Relaxed structures: Imma SiB3(110) on Pmc21 ScAlN2(100) [wurtzite (11-20)]

2 cells of SiB3(110) on 3 of ScAlN2(100), with [001] along [010]; the film is strained by −1.8% and −4.6% in the plane and +1.5% along its normal. The learned potential PET-MAD placed the film on the substrate, for up to three pairs of terminations. DFT then relaxed up to 6 Å on each side of the interface, with the rest of the substrate held and the rest of the film rigid, and the same atoms of each slab alone.

The interface (36 Al, 168 B, 72 N, 36 Sc and 56 Si atoms), relaxed in r2SCAN+rVV10:
368
Lattice="0 5.9155 0 -14.8017 0 0 0 0 57.6" pbc="T T F"
Sc -12.368 1.011 7.047
Sc -7.434 1.011 7.047
Sc -2.5 1.011 7.047
Sc -9.901 4.91 7.048
Sc -4.967 4.91 7.048
Sc -0.033 4.91 7.048
N -10.26 0.983 7.182
N -5.326 0.983 7.182
N -0.392 0.983 7.182
N -12.723 4.938 7.182
N -7.79 4.938 7.182
N -2.856 4.938 7.182
Al -14.75 1.985 8.727
Al -9.816 1.985 8.727
Al -4.882 1.985 8.727
N -12.85 2.125 8.684
N -7.916 2.125 8.684
N -2.982 2.125 8.684
N -10.38 3.794 8.685
N -5.446 3.794 8.685
N -0.512 3.794 8.685
Al -12.28 3.933 8.726
Al -7.347 3.933 8.726
Al -2.413 3.933 8.726
Sc -12.347 1.039 10.387
Sc -7.414 1.039 10.387
Sc -2.48 1.039 10.387
N -10.181 1.086 10.413
N -5.247 1.086 10.413
N -0.313 1.086 10.413
N -12.648 4.832 10.414
N -7.714 4.832 10.414
N -2.78 4.832 10.414
Sc -9.878 4.878 10.389
Sc -4.944 4.878 10.389
Sc -0.01 4.878 10.389
Al -14.71 2.013 12.051
Al -9.776 2.013 12.051
Al -4.842 2.013 12.051
N -12.831 2.132 12.051
N -7.897 2.132 12.051
N -2.964 2.132 12.051
N -10.364 3.784 12.051
N -5.431 3.784 12.051
N -0.497 3.784 12.051
Al -12.243 3.903 12.051
Al -7.309 3.903 12.051
Al -2.375 3.903 12.051
Sc -12.338 1.038 13.712
Sc -7.404 1.038 13.712
Sc -2.47 1.038 13.712
N -10.176 1.085 13.712
N -5.242 1.085 13.712
N -0.308 1.085 13.712
N -12.643 4.83 13.712
N -7.709 4.83 13.712
N -2.775 4.83 13.712
Sc -9.871 4.878 13.712
Sc -4.937 4.878 13.712
Sc -0.003 4.878 13.712
Al -14.71 2.013 15.373
Al -9.776 2.013 15.373
Al -4.842 2.013 15.373
N -12.831 2.132 15.373
N -7.897 2.132 15.373
N -2.964 2.132 15.373
N -10.364 3.784 15.373
N -5.431 3.784 15.373
N -0.497 3.784 15.373
Al -12.243 3.903 15.373
Al -7.309 3.903 15.373
Al -2.375 3.903 15.373
Sc -12.338 1.038 17.034
Sc -7.404 1.038 17.034
Sc -2.47 1.038 17.034
N -10.176 1.085 17.034
N -5.242 1.085 17.034
N -0.308 1.085 17.034
N -12.643 4.83 17.034
N -7.709 4.83 17.034
N -2.775 4.83 17.034
Sc -9.871 4.878 17.034
Sc -4.937 4.878 17.034
Sc -0.003 4.878 17.034
Al -14.71 2.013 18.695
Al -9.776 2.013 18.695
Al -4.842 2.013 18.695
N -12.831 2.132 18.695
N -7.897 2.132 18.695
N -2.964 2.132 18.695
N -10.364 3.784 18.695
N -5.431 3.784 18.695
N -0.497 3.784 18.695
Al -12.243 3.903 18.695
Al -7.309 3.903 18.695
Al -2.375 3.903 18.695
Sc -12.338 1.038 20.355
Sc -7.404 1.038 20.355
Sc -2.47 1.038 20.355
N -10.176 1.085 20.355
N -5.242 1.085 20.355
N -0.308 1.085 20.355
N -12.643 4.83 20.355
N -7.709 4.83 20.355
N -2.775 4.83 20.355
Sc -9.871 4.878 20.355
Sc -4.937 4.878 20.355
Sc -0.003 4.878 20.355
Al -14.698 2.05 21.928
Al -7.288 3.865 21.936
Al -9.796 1.987 21.995
Al -4.823 2.046 22.041
N -7.899 2.107 21.995
N -0.51 3.807 21.989
Al -12.214 3.873 22.027
Al -2.41 3.921 21.993
N -12.798 2.089 22.085
N -2.961 2.126 22.081
N -10.346 3.783 22.085
N -5.396 3.829 22.08
N -0.363 1.132 23.442
N -10.22 0.889 23.504
N -7.702 4.761 23.49
N -2.854 5.002 23.505
Sc -7.433 0.912 23.579
Sc -0.056 5.003 23.57
N -12.69 4.76 23.74
Sc -12.349 0.951 23.787
N -5.281 1.176 23.793
Sc -4.974 4.961 23.801
Sc -2.553 1.169 23.901
Sc -9.893 4.731 23.906
Al -0.12 2.043 25.012
Al -7.492 3.832 25.074
Al -9.871 1.522 25.247
N -7.962 1.955 25.205
N -0.582 3.916 25.175
Al -2.488 4.362 25.238
Al -12.425 3.666 25.262
Al -5.043 2.251 25.398
N -3.263 2.678 25.398
N -10.659 3.208 25.373
N -13.146 1.952 25.595
N -5.719 4.008 25.692
B -1.234 1.2 26.474
B -8.653 4.651 26.506
B -2.72 2.051 26.638
B -10.141 3.807 26.643
B -2.678 0.219 26.694
B -10.093 5.642 26.717
Si -7.672 1.651 26.927
Si -0.273 4.224 26.885
Si -13.259 1.927 27.414
Si -5.839 4.68 27.384
B -1.257 2.639 27.502
B -8.685 3.2 27.508
B -1.176 5.795 27.533
B -8.6 0.051 27.583
Si -5.618 1.067 27.944
B -3.633 1.221 27.882
B -11.071 4.628 27.887
B -0.281 1.296 27.965
Si -13.023 4.186 28.031
B -7.719 4.509 28.01
B -2.769 2.626 28.369
B -10.189 3.191 28.371
B -2.683 5.79 28.439
B -10.122 0.029 28.479
Si -11.151 1.583 28.913
Si -3.736 4.227 28.867
B -1.164 0.381 29.198
B -1.219 2.243 29.185
B -8.638 3.541 29.196
B -8.617 5.4 29.23
B -2.664 1.288 29.469
B -10.099 4.521 29.494
B -6.422 1.372 29.895
B -13.813 4.292 29.929
B -7.912 0.506 30.298
B -7.918 2.36 30.253
B -0.517 3.369 30.261
B -0.482 5.229 30.275
Si -5.446 4.316 30.432
Si -12.803 1.343 30.475
B -6.377 0.01 30.98
B -6.347 2.735 30.976
B -13.774 2.926 31.001
B -13.737 5.667 30.984
Si -3.474 1.015 31.313
Si -10.867 4.043 31.327
B -8.767 1.398 31.521
B -5.424 1.375 31.467
B -12.828 4.309 31.486
B -1.367 4.319 31.5
Si -10.702 1.741 31.634
Si -3.308 4.643 31.64
B -7.837 0.023 31.983
B -7.809 2.757 31.976
B -0.436 2.981 31.983
B -0.417 5.696 31.969
Si -1.307 1.397 32.594
Si -8.708 4.355 32.594
B -6.306 0.433 32.709
B -6.292 2.296 32.696
B -13.707 3.391 32.709
B -13.692 5.254 32.696
B -7.761 1.369 33.043
B -0.36 4.327 33.043
B -11.565 1.365 33.451
B -4.164 4.323 33.451
B -13.023 0.431 33.783
B -13.046 2.289 33.792
B -5.622 3.388 33.783
B -5.645 5.247 33.792
Si -3.233 1.371 33.898
Si -10.634 4.329 33.898
B -11.48 0.014 34.51
B -11.518 2.722 34.526
B -4.079 2.972 34.51
B -4.117 5.68 34.526
Si -8.592 1.698 34.864
Si -1.191 4.656 34.864
B -13.908 1.36 35.018
B -10.556 1.358 35.002
B -6.507 4.317 35.018
B -3.155 4.316 35.002
Si -1.068 1.027 35.156
Si -8.469 3.985 35.156
B -12.984 2.706 35.511
B -5.545 2.954 35.492
B -5.583 5.664 35.511
B -12.946 5.911 35.492
Si -6.428 1.349 36.124
Si -13.829 4.307 36.124
B -11.419 0.431 36.227
B -11.444 2.287 36.239
B -4.019 3.389 36.227
B -4.043 5.245 36.239
B -12.9 1.353 36.566
B -5.499 4.311 36.566
B -1.899 1.353 36.979
B -9.3 4.311 36.979
B -3.373 0.424 37.327
B -3.355 2.29 37.312
B -10.773 3.382 37.327
B -10.756 5.248 37.312
Si -8.355 1.326 37.425
Si -0.954 4.284 37.425
B -1.825 2.7 38.038
B -9.226 5.657 38.038
B -9.234 2.942 38.051
B -1.833 5.9 38.051
Si -13.728 1.028 38.392
Si -6.327 3.986 38.392
B -0.89 1.352 38.527
B -8.291 4.31 38.527
B -4.224 1.367 38.554
B -11.625 4.325 38.554
Si -6.185 1.699 38.684
Si -13.586 4.657 38.684
B -3.289 0.023 39.041
B -3.282 2.738 39.029
B -10.69 2.981 39.041
B -10.682 5.696 39.029
Si -11.561 1.397 39.653
Si -4.16 4.355 39.653
B -1.759 0.433 39.767
B -1.744 2.296 39.754
B -9.16 3.391 39.767
B -9.145 5.254 39.754
B -3.213 1.369 40.101
B -10.614 4.327 40.101
B -7.018 1.365 40.509
B -14.418 4.323 40.509
B -8.476 0.431 40.841
B -1.075 3.388 40.841
B -8.498 2.289 40.85
B -1.097 5.247 40.85
Si -13.487 1.371 40.956
Si -6.086 4.329 40.956
B -6.932 0.014 41.568
B -6.97 2.722 41.584
B -14.333 2.972 41.568
B -14.371 5.68 41.584
Si -4.044 1.698 41.922
Si -11.445 4.656 41.922
B -9.36 1.36 42.076
B -6.008 1.358 42.06
B -13.409 4.316 42.06
B -1.96 4.317 42.076
Si -11.322 1.027 42.214
Si -3.921 3.985 42.214
B -8.437 2.706 42.569
B -0.997 2.954 42.55
B -1.036 5.664 42.569
B -8.398 5.911 42.55
Si -1.88 1.349 43.182
Si -9.281 4.307 43.182
B -6.872 0.431 43.286
B -6.896 2.287 43.297
B -14.273 3.389 43.286
B -14.297 5.245 43.297
B -8.352 1.353 43.624
B -0.951 4.311 43.624
B -12.154 1.353 44.037
B -4.753 4.311 44.037
B -13.627 0.424 44.385
B -13.609 2.29 44.37
B -6.226 3.382 44.385
B -6.208 5.248 44.37
Si -3.808 1.326 44.483
Si -11.208 4.284 44.483
B -12.079 2.7 45.096
B -4.686 2.942 45.109
B -4.678 5.657 45.096
B -12.087 5.9 45.109
Si -9.167 1.043 45.444
Si -1.766 4.001 45.444
B -14.501 1.357 45.597
B -11.136 1.361 45.595
B -7.1 4.315 45.597
B -3.735 4.319 45.595
Si -1.669 1.697 45.782
Si -9.07 4.654 45.782
B -13.565 0.006 46.086
B -13.547 2.732 46.052
B -6.164 2.964 46.086
B -6.146 5.69 46.052
Si -7.088 1.371 46.646
Si -14.489 4.329 46.646
B -12.036 0.438 46.824
B -12.022 2.31 46.809
B -4.635 3.396 46.824
B -4.621 5.268 46.809
B -13.513 1.377 47.121
B -6.112 4.334 47.121
B -2.493 1.395 47.657
B -9.894 4.353 47.657
B -3.973 0.447 47.947
B -11.374 3.405 47.947
B -3.98 2.331 47.968
B -11.381 5.288 47.968
Si -8.863 1.42 48.205
Si -1.463 4.378 48.205
B -2.44 0.007 48.702
B -2.442 2.794 48.721
B -9.84 2.965 48.702
B -9.843 5.752 48.721
Si -14.373 1.693 48.944
Si -6.972 4.651 48.944
Si -6.85 1.041 49.135
Si -14.251 3.999 49.135
B -4.912 1.399 49.17
B -1.486 1.378 49.179
B -8.886 4.336 49.179
B -12.313 4.356 49.17
B -3.972 2.808 49.709
B -11.364 2.89 49.686
B -11.373 5.766 49.709
B -3.963 5.847 49.686
Si -12.483 1.362 50.072
Si -5.083 4.32 50.072
B -2.481 0.566 50.324
B -2.485 2.193 50.338
B -9.882 3.523 50.324
B -9.886 5.151 50.338
B -3.873 1.367 50.535
B -11.274 4.324 50.535

The strained slab of Imma SiB3(110) alone (168 B and 56 Si atoms), relaxed in r2SCAN+rVV10:
224
Lattice="0 5.9155 0 -14.8017 0 0 0 0 38.4" pbc="T T F"
B -1.16 1.458 7.181
B -8.56 4.416 7.181
B -2.52 0.645 7.42
B -9.921 3.603 7.42
B -2.526 2.239 7.462
B -9.926 5.197 7.462
Si -7.366 1.441 7.852
Si -14.767 4.399 7.852
B -1.054 0.023 8.023
B -8.455 2.981 8.023
B -1.061 2.844 8.131
B -8.461 5.802 8.131
Si -12.926 1.678 8.48
Si -5.525 4.636 8.48
B -3.509 1.417 8.602
B -0.09 1.396 8.581
B -10.909 4.375 8.602
B -7.49 4.354 8.581
Si -5.4 1.014 8.79
Si -12.8 3.972 8.79
B -9.968 2.942 9.018
B -2.568 5.899 9.018
B -2.566 2.779 9.104
B -9.967 5.737 9.104
Si -10.966 1.365 9.527
Si -3.565 4.323 9.527
B -1.03 0.446 9.775
B -1.038 2.292 9.829
B -8.431 3.404 9.775
B -8.439 5.25 9.829
B -2.493 1.365 10.116
B -9.894 4.323 10.116
B -6.304 1.368 10.607
B -13.705 4.326 10.607
B -7.784 0.446 10.935
B -7.773 2.308 10.901
B -0.383 3.403 10.935
B -0.372 5.265 10.901
Si -12.746 1.395 11.045
Si -5.345 4.353 11.045
B -6.238 2.755 11.632
B -13.639 5.712 11.632
B -6.257 0.016 11.687
B -13.658 2.973 11.687
Si -3.349 1.028 11.958
Si -10.75 3.986 11.958
B -8.682 1.394 12.132
B -5.306 1.399 12.141
B -12.706 4.357 12.141
B -1.281 4.352 12.132
Si -10.65 1.689 12.285
Si -3.25 4.647 12.285
B -7.732 0.06 12.644
B -7.723 2.774 12.612
B -0.331 3.018 12.644
B -0.322 5.732 12.612
Si -1.202 1.435 13.256
Si -8.603 4.393 13.256
B -6.202 0.471 13.37
B -6.187 2.334 13.357
B -13.602 3.429 13.37
B -13.588 5.291 13.357
B -7.656 1.407 13.705
B -0.255 4.365 13.705
B -11.46 1.403 14.112
B -4.059 4.36 14.112
B -12.918 0.468 14.444
B -5.518 3.426 14.444
B -12.941 2.326 14.454
B -5.54 5.284 14.454
Si -3.128 1.409 14.559
Si -10.529 4.366 14.559
B -11.375 0.051 15.171
B -11.413 2.759 15.188
B -3.974 3.009 15.171
B -4.012 5.717 15.188
Si -8.487 1.736 15.526
Si -1.086 4.694 15.526
B -13.803 1.397 15.68
B -10.451 1.395 15.664
B -6.402 4.355 15.68
B -3.05 4.353 15.664
Si -0.963 1.065 15.817
Si -8.364 4.022 15.817
B -12.841 0.033 16.154
B -12.879 2.744 16.172
B -5.44 2.991 16.154
B -5.479 5.702 16.172
Si -6.323 1.387 16.786
Si -13.724 4.344 16.786
B -11.315 0.469 16.889
B -11.339 2.325 16.901
B -3.914 3.426 16.889
B -3.938 5.282 16.901
B -12.795 1.39 17.228
B -5.394 4.348 17.228
B -1.795 1.391 17.64
B -9.195 4.349 17.64
B -3.268 0.461 17.988
B -3.25 2.327 17.974
B -10.669 3.419 17.988
B -10.651 5.285 17.974
Si -8.25 1.364 18.086
Si -0.849 4.322 18.086
B -1.728 0.022 18.712
B -1.72 2.737 18.7
B -9.129 2.98 18.712
B -9.121 5.695 18.7
Si -13.623 1.066 19.053
Si -6.222 4.023 19.053
B -4.119 1.405 19.215
B -0.785 1.39 19.189
B -8.186 4.347 19.189
B -11.52 4.363 19.215
Si -6.08 1.737 19.345
Si -13.481 4.694 19.345
B -3.184 0.06 19.702
B -3.177 2.775 19.691
B -10.585 3.018 19.702
B -10.578 5.733 19.691
Si -11.457 1.435 20.314
Si -4.056 4.393 20.314
B -1.654 0.471 20.429
B -1.639 2.334 20.415
B -9.055 3.429 20.429
B -9.04 5.291 20.415
B -3.108 1.407 20.763
B -10.509 4.365 20.763
B -6.913 1.403 21.171
B -14.314 4.36 21.171
B -8.371 0.468 21.503
B -8.393 2.326 21.512
B -0.97 3.426 21.503
B -0.992 5.284 21.512
Si -13.382 1.409 21.617
Si -5.982 4.366 21.617
B -6.827 0.051 22.229
B -6.866 2.759 22.246
B -14.228 3.009 22.229
B -14.266 5.717 22.246
Si -3.94 1.736 22.584
Si -11.34 4.694 22.584
B -9.256 1.397 22.738
B -5.904 1.395 22.722
B -13.305 4.353 22.722
B -1.855 4.355 22.738
Si -11.217 1.065 22.876
Si -3.817 4.022 22.876
B -8.293 0.033 23.212
B -8.332 2.744 23.23
B -0.893 2.991 23.212
B -0.931 5.702 23.23
Si -1.775 1.387 23.844
Si -9.176 4.344 23.844
B -6.767 0.469 23.947
B -14.168 3.426 23.947
B -6.791 2.325 23.959
B -14.192 5.282 23.959
B -8.247 1.39 24.286
B -0.846 4.348 24.286
B -12.049 1.391 24.699
B -4.648 4.349 24.699
B -13.522 0.461 25.047
B -13.505 2.327 25.032
B -6.121 3.419 25.047
B -6.104 5.285 25.032
Si -3.703 1.364 25.145
Si -11.104 4.322 25.145
B -11.982 0.022 25.77
B -11.974 2.737 25.758
B -4.581 2.98 25.77
B -4.573 5.695 25.758
Si -9.062 1.08 26.105
Si -1.661 4.038 26.105
B -14.396 1.395 26.259
B -11.031 1.399 26.256
B -6.995 4.352 26.259
B -3.63 4.356 26.256
Si -1.564 1.734 26.444
Si -8.965 4.692 26.444
B -13.46 0.044 26.747
B -13.442 2.77 26.713
B -6.059 3.002 26.747
B -6.041 5.728 26.713
Si -6.983 1.408 27.308
Si -14.384 4.366 27.308
B -11.931 0.476 27.486
B -11.917 2.348 27.471
B -4.53 3.433 27.486
B -4.516 5.305 27.471
B -13.408 1.414 27.783
B -6.007 4.372 27.783
B -2.388 1.432 28.319
B -9.789 4.39 28.319
B -3.868 0.485 28.609
B -3.875 2.368 28.63
B -11.269 3.443 28.609
B -11.276 5.326 28.63
Si -8.759 1.457 28.866
Si -1.358 4.415 28.866
B -2.335 0.044 29.363
B -2.338 2.831 29.383
B -9.736 3.002 29.363
B -9.739 5.789 29.383
Si -14.268 1.73 29.605
Si -6.867 4.688 29.605
Si -6.745 1.079 29.797
B -4.807 1.436 29.831
B -1.381 1.415 29.841
Si -14.146 4.036 29.797
B -12.208 4.394 29.831
B -8.782 4.373 29.841
B -11.259 2.927 30.347
B -3.858 5.885 30.347
B -3.867 2.846 30.37
B -11.268 5.804 30.37
Si -12.379 1.4 30.734
Si -4.978 4.357 30.734
B -2.376 0.603 30.986
B -2.381 2.231 30.999
B -9.777 3.561 30.986
B -9.781 5.189 30.999
B -3.769 1.404 31.196
B -11.169 4.362 31.196

The interface (36 Al, 168 B, 72 N, 36 Sc and 56 Si atoms), relaxed in r2SCAN+rVV10:
368
Lattice="0 5.9155 0 -14.8017 0 0 0 0 57.6" pbc="T T F"
N -12.884 2.082 6.96
N -7.95 2.082 6.96
N -3.016 2.082 6.96
N -10.417 3.836 6.96
N -5.483 3.836 6.96
N -0.549 3.836 6.96
Al -14.636 2.229 7.269
Al -9.702 2.229 7.269
Al -4.768 2.229 7.269
Al -12.168 3.689 7.269
Al -7.235 3.689 7.269
Al -2.301 3.689 7.269
Sc -12.347 1.004 8.577
Sc -7.413 1.004 8.577
Sc -2.479 1.004 8.577
Sc -9.879 4.914 8.579
Sc -4.945 4.914 8.579
Sc -0.011 4.914 8.579
N -10.203 1.103 8.664
N -5.269 1.103 8.664
N -0.335 1.103 8.664
N -12.669 4.816 8.664
N -7.736 4.816 8.664
N -2.802 4.816 8.664
Al -14.714 2.025 10.319
Al -9.78 2.025 10.319
Al -4.846 2.025 10.319
N -12.831 2.114 10.267
N -7.897 2.114 10.267
N -2.963 2.114 10.267
N -10.364 3.802 10.266
N -5.431 3.802 10.266
N -0.497 3.802 10.266
Al -12.247 3.891 10.318
Al -7.314 3.891 10.318
Al -2.38 3.891 10.318
Sc -12.338 1.038 11.946
Sc -7.404 1.038 11.946
Sc -2.47 1.038 11.946
N -10.176 1.085 11.946
N -5.242 1.085 11.946
N -0.308 1.085 11.946
N -12.643 4.83 11.946
N -7.709 4.83 11.946
N -2.775 4.83 11.946
Sc -9.871 4.878 11.946
Sc -4.937 4.878 11.946
Sc -0.003 4.878 11.946
Al -14.71 2.013 13.607
Al -9.776 2.013 13.607
Al -4.842 2.013 13.607
N -12.831 2.132 13.607
N -7.897 2.132 13.607
N -2.964 2.132 13.607
N -10.364 3.784 13.607
N -5.431 3.784 13.607
N -0.497 3.784 13.607
Al -12.243 3.903 13.607
Al -7.309 3.903 13.607
Al -2.375 3.903 13.607
Sc -12.338 1.038 15.267
Sc -7.404 1.038 15.267
Sc -2.47 1.038 15.267
N -10.176 1.085 15.267
N -5.242 1.085 15.267
N -0.308 1.085 15.267
N -12.643 4.83 15.267
N -7.709 4.83 15.267
N -2.775 4.83 15.267
Sc -9.871 4.878 15.267
Sc -4.937 4.878 15.267
Sc -0.003 4.878 15.267
Al -14.71 2.013 16.928
Al -9.776 2.013 16.928
Al -4.842 2.013 16.928
N -12.831 2.132 16.928
N -7.897 2.132 16.928
N -2.964 2.132 16.928
N -10.364 3.784 16.928
N -5.431 3.784 16.928
N -0.497 3.784 16.928
Al -12.243 3.903 16.928
Al -7.309 3.903 16.928
Al -2.375 3.903 16.928
Sc -12.338 1.038 18.589
Sc -7.404 1.038 18.589
Sc -2.47 1.038 18.589
N -10.176 1.085 18.589
N -5.242 1.085 18.589
N -0.308 1.085 18.589
N -12.643 4.83 18.589
N -7.709 4.83 18.589
N -2.775 4.83 18.589
Sc -9.871 4.878 18.589
Sc -4.937 4.878 18.589
Sc -0.003 4.878 18.589
Al -14.71 2.013 20.25
Al -9.776 2.013 20.25
Al -4.842 2.013 20.25
N -12.831 2.132 20.25
N -7.897 2.132 20.25
N -2.964 2.132 20.25
N -10.364 3.784 20.25
N -5.431 3.784 20.25
N -0.497 3.784 20.25
Al -12.243 3.903 20.25
Al -7.309 3.903 20.25
Al -2.375 3.903 20.25
N -12.691 4.883 21.766
Sc -7.484 1.028 21.901
N -10.155 1.096 21.932
N -5.303 1.087 21.859
N -0.35 1.121 21.893
N -7.721 4.837 21.863
N -2.797 4.843 21.943
Sc -9.873 4.891 21.899
Sc -4.973 4.91 21.933
Sc -0.026 4.911 21.921
Sc -12.35 1.053 21.983
Sc -2.461 1.055 21.977
Al -4.917 2.18 23.276
Al -12.272 3.993 23.373
Al -14.741 2.071 23.537
Al -9.748 2.083 23.545
N -10.423 3.797 23.521
Al -7.409 3.954 23.543
N -7.854 2.142 23.563
N -12.87 2.242 23.585
N -5.523 3.846 23.619
Al -2.314 3.913 23.616
N -0.46 3.859 23.633
N -3.147 2.146 23.689
N -12.476 5.311 24.695
N -0.736 1.101 24.916
N -8.242 4.914 24.911
N -2.739 4.792 25.233
Sc -10.334 4.964 25.249
Sc -7.547 1.014 25.261
N -10.084 1.284 25.26
Sc -2.71 1.001 25.398
Sc -12.309 1.376 25.375
Sc -14.344 4.814 25.366
Sc -4.806 4.38 25.506
N -5.677 0.275 25.737
B -0.501 1.495 26.323
B -7.97 4.641 26.337
B -13.962 2.53 26.812
Si -9.478 1.654 26.917
B -6.629 3.658 26.873
Si -1.997 4.541 26.86
B -6.438 5.551 26.855
B -13.986 0.694 27.002
B -0.765 2.983 27.367
B -8.197 3.186 27.391
B -8.134 0.106 27.5
B -0.762 0.164 27.516
B -1.728 1.58 27.917
B -9.11 4.597 27.912
Si -3.723 1.983 27.98
Si -11.117 4.917 28.045
B -13.152 1.641 28.134
B -5.731 4.54 28.11
Si -3.76 4.29 28.335
Si -11.205 1.338 28.364
B -14.139 2.996 28.489
B -6.746 3.168 28.494
B -6.671 0.01 28.561
B -14.115 0.244 28.617
Si -5.75 1.593 29.057
Si -13.163 4.538 29.07
B -0.884 0.673 29.22
B -0.881 2.575 29.165
B -8.286 3.614 29.175
B -8.235 5.52 29.199
B -14.232 1.655 29.622
B -6.806 4.546 29.594
B -10.4 1.608 30.124
B -3.004 4.574 30.121
B -8.924 2.552 30.348
B -8.902 0.687 30.371
B -1.513 3.656 30.36
B -1.529 5.515 30.366
Si -3.89 1.627 30.51
Si -11.294 4.574 30.524
B -3.043 0.032 31.135
B -10.434 2.985 31.134
B -10.408 0.246 31.169
B -3.01 3.209 31.164
Si -13.34 1.304 31.442
Si -5.938 4.237 31.434
B -11.368 1.626 31.631
B -7.998 1.625 31.575
B -3.973 4.586 31.63
B -0.597 4.583 31.573
Si -6.037 1.942 31.744
Si -13.434 4.913 31.744
B -1.543 0.044 32.084
B -8.93 0.285 32.113
B -8.942 3.002 32.079
B -1.529 3.243 32.113
Si -0.658 1.66 32.725
Si -8.059 4.618 32.725
B -10.46 0.696 32.839
B -10.475 2.559 32.826
B -3.059 3.654 32.839
B -3.074 5.517 32.826
B -9.006 1.632 33.173
B -1.605 4.59 33.173
B -5.202 1.628 33.581
B -12.602 4.585 33.581
B -3.744 0.693 33.913
B -3.721 2.551 33.922
B -11.144 3.651 33.913
B -11.122 5.509 33.922
Si -13.534 1.634 34.028
Si -6.133 4.591 34.028
B -5.287 0.276 34.64
B -12.688 3.234 34.64
B -12.65 0.027 34.656
B -5.249 2.984 34.656
Si -8.175 1.961 34.995
Si -0.774 4.918 34.995
B -6.211 1.621 35.132
B -2.859 1.622 35.148
B -13.612 4.578 35.132
B -10.26 4.58 35.148
Si -0.897 1.29 35.286
Si -8.298 4.248 35.286
B -11.184 0.011 35.641
B -3.821 0.258 35.622
B -3.783 2.969 35.641
B -11.222 3.216 35.622
Si -10.339 1.612 36.254
Si -2.938 4.569 36.254
B -5.347 0.694 36.358
B -5.323 2.55 36.369
B -12.748 3.652 36.358
B -12.724 5.508 36.369
B -3.867 1.616 36.696
B -11.268 4.573 36.696
B -0.066 1.616 37.109
B -7.467 4.574 37.109
B -13.412 2.552 37.443
B -6.011 5.51 37.443
B -13.394 0.686 37.457
B -5.993 3.644 37.457
Si -8.412 1.589 37.555
Si -1.011 4.547 37.555
B -7.541 0.004 38.168
B -0.132 0.247 38.181
B -0.14 2.962 38.168
B -7.533 3.205 38.181
Si -3.039 1.291 38.522
Si -10.44 4.248 38.522
B -12.543 1.63 38.684
B -1.075 1.615 38.657
B -8.476 4.572 38.657
B -5.142 4.588 38.684
Si -10.582 1.962 38.814
Si -3.181 4.919 38.814
B -6.084 0.043 39.159
B -13.478 0.285 39.171
B -13.485 3.001 39.159
B -6.077 3.243 39.171
Si -5.205 1.66 39.783
Si -12.606 4.618 39.783
B -0.206 0.696 39.897
B -0.221 2.559 39.884
B -7.607 3.654 39.897
B -7.622 5.517 39.884
B -13.554 1.632 40.232
B -6.153 4.59 40.232
B -9.749 1.628 40.639
B -2.348 4.585 40.639
B -8.291 0.693 40.971
B -8.269 2.551 40.981
B -0.89 3.651 40.971
B -0.868 5.509 40.981
Si -3.28 1.634 41.086
Si -10.68 4.591 41.086
B -2.396 0.027 41.714
B -9.835 0.276 41.698
B -9.796 2.984 41.714
B -2.434 3.234 41.698
Si -12.722 1.961 42.053
Si -5.322 4.918 42.053
B -10.758 1.621 42.19
B -7.407 1.622 42.206
B -3.357 4.578 42.19
B -0.006 4.58 42.206
Si -5.445 1.29 42.344
Si -12.846 4.248 42.344
B -0.929 0.011 42.699
B -8.368 0.258 42.68
B -8.33 2.969 42.699
B -0.968 3.216 42.68
Si -0.085 1.612 43.312
Si -7.486 4.569 43.312
B -9.895 0.694 43.416
B -9.871 2.55 43.428
B -2.494 3.652 43.416
B -2.47 5.508 43.428
B -8.415 1.616 43.755
B -1.014 4.573 43.755
B -4.613 1.616 44.167
B -12.014 4.574 44.167
B -3.14 0.686 44.515
B -3.158 2.552 44.501
B -10.541 3.644 44.515
B -10.558 5.51 44.501
Si -12.959 1.589 44.613
Si -5.559 4.547 44.613
B -12.089 0.004 45.227
B -4.68 0.247 45.239
B -4.688 2.962 45.227
B -12.081 3.205 45.239
Si -7.6 1.305 45.574
Si -0.199 4.263 45.574
B -5.631 1.624 45.725
B -2.266 1.62 45.727
B -13.032 4.581 45.725
B -9.667 4.577 45.727
Si -0.296 1.959 45.912
Si -7.697 4.917 45.912
B -10.621 0.037 46.182
B -3.202 0.269 46.216
B -3.22 2.995 46.182
B -10.603 3.227 46.216
Si -9.679 1.633 46.776
Si -2.278 4.591 46.776
B -4.745 2.573 46.939
B -12.146 5.53 46.939
B -4.731 0.701 46.954
B -12.132 3.659 46.954
B -3.254 1.639 47.252
B -10.655 4.597 47.252
B -14.274 1.657 47.787
B -6.873 4.615 47.787
B -12.794 0.71 48.078
B -12.787 2.593 48.099
B -5.393 3.667 48.078
B -5.386 5.551 48.099
Si -7.903 1.682 48.335
Si -0.503 4.64 48.335
B -14.327 0.269 48.832
B -6.926 3.227 48.832
B -6.923 0.099 48.851
B -14.324 3.056 48.851
Si -2.394 1.955 49.074
Si -9.795 4.913 49.074
Si -9.917 1.304 49.266
B -0.479 1.641 49.31
B -11.855 1.661 49.3
Si -2.516 4.261 49.266
B -7.88 4.598 49.31
B -4.454 4.619 49.3
B -5.394 0.113 49.839
B -12.804 0.194 49.816
B -12.795 3.071 49.839
B -5.403 3.152 49.816
Si -4.283 1.625 50.202
Si -11.684 4.583 50.202
B -14.286 0.828 50.455
B -14.281 2.456 50.468
B -6.885 3.786 50.455
B -6.881 5.413 50.468
B -12.893 1.629 50.665
B -5.492 4.587 50.665
